Relaxed structures: Fm-3m Al(100) on Fm-3m Fe3Si(100)

2 cells of Al(100) on 1 of Fe3Si(100), with [010] along [011]; the film is strained by −0.3% and −0.3% in the plane and +0.4% along its normal. The learned potential PET-MAD placed the film on the substrate, for up to three pairs of terminations. DFT then relaxed up to 6 Å on each side of the interface, with the rest of the substrate held and the rest of the film rigid, and the same atoms of each slab alone.

The interface (Al12Fe15Si5), relaxed in r2SCAN+rVV10:
32
Lattice="3.9658 0 0 0 3.9658 0 0 0 38.4" pbc="T T F"
Si 0 0 7.003
Fe 1.983 1.983 7.003
Fe 1.983 0 8.405
Fe 0 1.983 8.405
Fe 0 0 9.807
Si 1.983 1.983 9.807
Fe 1.983 0 11.21
Fe 0 1.983 11.21
Si 0 0 12.612
Fe 1.983 1.983 12.612
Fe 1.983 0 14.014
Fe 0 1.983 14.014
Fe 0 0 15.413
Si 1.983 1.983 15.399
Fe 1.983 0.001 16.819
Fe 0 1.984 16.819
Si 0 0.001 18.18
Fe 1.983 1.984 18.22
Fe 1.983 0.002 19.665
Fe 0 1.985 19.665
Al 1.983 1.985 21.221
Al 0.001 0.003 21.282
Al 1.984 0.005 23.294
Al 0.001 1.987 23.294
Al 0.001 0.005 25.366
Al 1.984 1.988 25.354
Al 1.984 0.006 27.412
Al 0.001 1.989 27.412
Al 0.001 0.005 29.43
Al 1.984 1.988 29.43
Al 1.985 0.004 31.463
Al 0.002 1.987 31.463

The strained slab of Fm-3m Al(100) alone (Al12), relaxed in r2SCAN+rVV10:
12
Lattice="3.9658 0 0 0 3.9658 0 0 0 24" pbc="T T F"
Al 0.003 0.006 6.911
Al 1.986 1.989 6.911
Al 1.986 0.006 8.923
Al 0.003 1.989 8.923
Al 0.003 0.006 10.937
Al 1.986 1.989 10.937
Al 1.985 0.006 13.012
Al 0.003 1.989 13.012
Al 0.002 0.005 15.03
Al 1.985 1.988 15.03
Al 1.987 0.004 17.064
Al 0.004 1.987 17.064
